Relaxed surfaces of NbAgBi2Te2O10 (P-1)

Miller indices refer to the conventional cell with roughly a = 5.8 Å, b = 5.7 Å, c = 7.9 Å, alpha = 88.6°, beta = 105.4°, gamma = 87.4°. A slab's termination, or an adsorbate's site, needn't be the most stable one. Unless it was free, the lattice is the bulk crystal's, which may come from another functional.

A (100) slab (4 Ag, 8 Bi, 4 Nb, 40 O and 8 Te atoms), relaxed in r2SCAN:
64
Lattice="5.5274 0 0 -0.6182 15.7926 0 0 0 25.8703" pbc="T T F"
O 3.774 11.312 8.042
O 4.33 3.549 8.084
Bi -0.418 13.007 8.102
Bi -0.011 5.391 8.177
Ag 2.269 14.964 8.408
O 0.242 15.449 8.352
O 0.874 7.586 8.723
Te 3.027 2.606 9.063
Te 2.609 10.289 9.15
O 4.07 1.057 9.42
O 3.876 13.984 9.409
O 3.841 8.93 9.512
O 1.032 12.31 9.549
O 1.435 4.6 9.552
O 4.288 6.193 9.587
Nb 0.158 0.02 10.069
Nb -0.166 7.87 10.169
O 1.089 1.544 10.563
O 3.409 3.389 10.732
O 3.076 11.217 10.741
O 0.765 9.443 10.843
Te 2.351 5.261 11.124
Te 2.007 13.021 11.077
O 0.616 14.519 11.06
O 0.9 6.636 11.381
O 4.038 15.788 11.92
O 4.322 7.971 12.172
Bi -0.014 2.617 12.319
Bi -0.367 10.436 12.412
O 1.409 4.272 12.462
O 1.03 12.172 12.45
Ag 2.894 0.741 12.82
Ag 2.523 8.639 13.05
O 4.009 5.109 13.408
O 3.77 13.001 13.42
Bi -0.361 14.738 13.458
Bi -0.096 6.763 13.551
O 1.095 1.41 13.698
O 0.762 9.386 13.95
O 4.517 2.744 14.489
Te 3.066 4.12 14.746
O 4.184 10.655 14.811
Te 2.793 12.152 14.794
O 4.035 15.731 15.027
O 2.009 5.992 15.138
O 1.723 13.956 15.129
O 4.329 7.836 15.307
Nb 0.056 1.511 15.702
Nb -0.268 9.361 15.802
O 1.13 3.187 16.284
O 3.983 4.78 16.319
O 3.768 12.863 16.321
O 1.576 0.451 16.358
O 1.348 8.324 16.451
O 0.923 11.189 16.461
Te 2.19 14.885 16.72
Te 2.391 6.775 16.807
O 4.544 1.795 17.147
O 4.558 9.725 17.518
Ag 2.53 10.209 17.462
Bi -0.098 3.99 17.694
O 1.088 5.832 17.786
Bi -0.31 12.166 17.768
O 1.026 13.861 17.828

A (100) slab (2 Ag, 4 Bi, 2 Nb, 20 O and 4 Te atoms), relaxed in r2SCAN with the first 12 atoms held:
32
Lattice="5.5274 0 0 -0.3091 7.8963 0 0 0 25.2917" pbc="T T F"
O 0.918 1.662 10.786
O 3.508 3.3 10.858
O 1.165 6.836 10.954
Te 2.429 5.33 11.06
O 4.304 7.82 11.952
O 1.221 4.446 12.277
Bi -0.074 2.707 12.357
Ag 2.863 0.742 12.935
Bi -0.036 6.674 13.514
O 4.197 4.935 13.594
O 1.114 1.56 13.919
Te 2.988 4.05 14.81
O 4.264 3.563 8.109
Bi 0.001 5.384 8.107
Ag 2.62 7.236 8.33
O 0.52 7.612 8.423
Te 3.021 2.627 9.151
O 4.094 1.07 9.368
O 1.598 4.655 9.442
O 4.201 6.156 9.488
Nb 0.096 0.088 10.225
O 4.172 2.507 14.604
O 1.861 6.13 15.069
O 4.459 7.682 15.061
Nb 0.016 1.435 15.755
O 0.985 3.229 16.187
O 3.779 4.681 16.424
O 1.531 0.49 16.569
Te 2.266 6.843 16.777
O 4.567 1.78 17.246
Bi 5.361 3.964 17.706
O 1.014 5.837 17.747

A (1-10) slab (3 Ag, 6 Bi, 3 Nb, 30 O and 6 Te atoms), relaxed in r2SCAN:
48
Lattice="7.9023 0 0 1.2594 8.0101 0 0 0 26.279" pbc="T T F"
O 0.866 4.208 7.294
Bi 6.87 2.809 7.62
O 5.825 4.64 7.901
Te 6.618 6.333 8.136
O 5.287 1.639 8.587
O 2.968 5.595 8.838
Nb 1.611 4.31 8.959
O 2.798 2.829 9.18
O 8.019 5.866 9.281
O 7.882 2.901 9.413
O 5.499 6.924 9.488
Ag 0.944 1.105 9.983
Te 4.224 1.746 10.145
Bi 4.013 5.697 10.683
O 4.914 3.353 10.89
O 1.678 4.776 11.108
O 2.821 7.522 11.195
O 5.913 1.011 11.36
Bi 8.352 6.498 11.691
Te 6.792 2.54 12.056
O 6.722 5.321 12.614
O 2.963 1.513 12.803
O 8.064 1.312 12.979
Nb 1.692 0.039 13.14
Ag 2.322 4.044 13.14
O 4.481 6.775 13.3
O 1.68 6.574 13.476
O 5.824 2.766 13.665
Te 5.753 5.547 14.223
Bi 4.194 1.589 14.588
O 6.633 7.076 14.919
O 1.822 0.565 15.084
O 2.965 3.311 15.171
O 7.632 4.734 15.389
Bi 0.63 2.39 15.596
Te 8.321 6.341 16.134
Ag 3.699 6.983 16.296
O 7.047 1.163 16.791
O 4.663 5.186 16.866
O 4.526 2.221 16.998
O 1.845 5.259 17.099
Nb 3.032 3.777 17.32
O 1.675 2.492 17.441
O 7.258 6.448 17.692
Te 5.927 1.755 18.143
O 6.721 3.447 18.378
Bi 5.675 5.278 18.659
O 3.777 3.879 18.985

A (010) slab (4 Ag, 8 Bi, 4 Nb, 40 O and 8 Te atoms), relaxed in r2SCAN:
64
Lattice="7.9023 0 0 2.9513 11.1022 0 0 0 25.8145" pbc="T T F"
Te 5.06 0.714 7.642
Te 7.037 6.347 7.562
Ag 8.214 2.637 7.652
O 6.745 4.531 7.729
O 6.813 0.85 8.312
O 7.512 10.149 8.263
O 8.634 6.514 8.548
O 1.434 0.821 8.931
O 4.301 1.907 8.858
O 5.996 7.17 8.876
O 1.68 3.795 9.11
O 2.93 9.301 9.189
O 3.355 5.933 9.286
Bi 8.296 8.918 10.017
Nb 3.021 10.978 9.977
Bi 6.591 3.387 10.101
Nb 1.659 5.481 10.075
Bi 2.536 2.122 10.195
Bi 4.225 7.578 10.18
O 9.165 10.691 10.818
O 7.765 4.98 10.852
O 7.91 1.929 10.992
O 9.691 7.226 11.097
O 6.507 8.985 11.348
O 4.183 10.461 11.373
O 4.97 3.3 11.589
O 2.503 4.524 11.642
O 4.765 6.125 12.047
O 3.423 0.672 12.183
Te 5.7 10.058 12.69
Ag 8.585 2.819 12.847
Te 4.085 4.506 12.765
Te 6.985 6.34 13.049
Ag 2.485 8.027 12.967
Te 5.37 0.788 13.124
O 7.647 10.174 13.631
O 6.305 4.721 13.767
O 8.566 6.323 14.172
O 6.1 7.547 14.225
O 6.886 0.385 14.441
O 4.563 1.861 14.467
O 1.379 3.62 14.718
O 3.16 8.918 14.822
O 1.905 0.155 14.996
O 3.305 5.867 14.963
Bi 6.845 3.268 15.635
Bi 8.533 8.724 15.619
Nb 1.508 5.365 15.74
Bi 4.479 7.459 15.713
Bi 2.774 1.928 15.797
Nb 3.097 10.97 15.837
O 7.715 4.913 16.529
O 8.14 1.545 16.625
O 9.389 7.051 16.704
O 5.074 3.676 16.939
O 9.636 10.026 16.884
O 6.769 8.939 16.957
O 2.436 4.333 17.266
O 4.256 9.997 17.503
O 3.558 0.697 17.551
O 4.325 6.315 18.085
Ag 2.855 8.209 18.163
Te 6.01 10.132 18.172
Te 4.033 4.499 18.252

A (11-1) slab (3 Ag, 6 Bi, 3 Nb, 30 O and 6 Te atoms), relaxed in r2SCAN:
48
Lattice="7.8321 0 0 2.3648 8.1563 0 0 0 26.3395" pbc="T T F"
O 1.878 4.67 8.018
Bi 3.868 4.119 8.14
Te 7.918 3.55 8.306
O 6.776 5.276 8.447
O 1.226 1.779 8.607
O 6.258 2.54 8.921
O 4.261 5.942 9.153
Ag 2.153 6.788 9.289
Nb 6.132 6.617 9.608
O 7.906 7.463 9.633
O 3.002 0.231 9.873
O 3.488 2.961 9.894
O 8.387 3.705 10.181
Te 1.947 1.846 10.339
Bi 5.715 1.362 10.57
O 7.657 0.794 11.328
O 6.271 5.887 11.305
Bi 8.409 5.456 11.877
Te 4.056 4.81 12.147
O 2.959 6.451 12.329
O 5.358 3.012 12.5
O 2.493 3.846 12.742
O 8.329 7.465 12.989
Nb 0 0 13.17
Ag 3.916 0 13.17
O 1.868 0.691 13.351
O 7.704 4.311 13.598
O 4.839 5.144 13.84
O 7.238 1.705 14.011
Te 6.141 3.346 14.192
Bi 1.788 2.7 14.463
O 3.926 2.269 15.035
O 2.54 7.363 15.011
Bi 4.482 6.795 15.769
Te 8.25 6.31 16
O 1.81 4.451 16.158
O 6.709 5.195 16.446
O 7.195 7.925 16.467
O 2.291 0.693 16.707
Nb 4.065 1.539 16.731
Ag 8.044 1.369 17.051
O 5.936 2.215 17.186
O 3.939 5.616 17.418
O 8.971 6.377 17.732
O 3.421 2.88 17.893
Te 2.279 4.607 18.033
Bi 6.329 4.038 18.2
O 8.319 3.487 18.321
